Relaxed point defects in InGaFeO4 (P2/m)

Each is one defect in a periodic cell, named by the atoms that it adds and removes. Nearby atoms may have rearranged, and its site needn't be the most stable one. Unless it was free, the lattice is the bulk crystal's, which may come from another functional.

One interstitial O atom (Fe8Ga8In8O33), relaxed in r2SCAN+U with the lattice free:
57
Lattice="3.8581 0.0161 8.5937 -1.9818 -6.6469 8.6043 2.0145 -6.7083 -8.644" pbc="T T T"
O 1.813 -6.589 -5.213
O 2.808 -8.355 -3.443
O 2.855 -4.986 -3.346
Ga 1.954 -6.656 -3.142
O 1.994 -10.032 -1.24
O 2.12 -6.728 -1.195
O 1.982 -3.365 -1.195
In 2.963 -5.02 -0.151
In 0.059 -10.062 -0.115
In 2.975 -8.394 -0.076
In 0.031 -3.358 -0.092
O 1.041 -11.752 0.875
O 1.011 -8.326 0.914
O 1.039 -5.063 0.889
O 1.029 -1.67 0.909
O 3.944 -6.671 0.979
Ga 3.921 -6.44 2.807
Ga 3.881 -10.298 2.909
Fe 1.079 -8.404 2.893
Fe 0.946 -5.055 2.933
Ga 3.836 -3.263 2.869
Fe 0.851 -1.621 2.917
Fe 1.061 -11.591 2.977
O 2.114 -9.934 3.056
O 2.982 -4.859 3.211
O -0.179 -3.357 3.334
O -0.266 -9.846 3.371
O -0.067 -6.828 3.355
O 2.745 -7.588 3.546
O 3.907 -9.913 5.161
O 0.807 -5.008 5.193
O 0.937 -8.359 5.344
Fe 2.936 -11.801 5.412
Ga -0.071 -9.988 5.447
Fe 2.938 -8.272 5.418
O 3.922 -3.306 5.363
Ga -0.016 -6.703 5.489
Fe 2.859 -4.91 5.483
Ga -0.098 -3.327 5.453
Fe 2.785 -1.658 5.506
O 3.966 -6.654 5.677
O 2.911 -8.421 7.422
O 0.103 -6.662 7.429
O 2.897 -11.656 7.485
O 2.837 -4.968 7.545
O 2.837 -1.687 7.577
In 3.927 -6.668 8.28
In 0.974 -8.362 8.441
In 0.96 -5.006 8.547
O 2.019 -6.763 9.527
O 1.941 -9.987 9.58
O 1.948 -3.356 9.651
Ga 2.029 -6.862 11.384
O 0.949 -8.323 11.812
O 1.245 -5.341 11.914
O 2.018 -6.726 14.148
In 1.925 -6.65 16.98
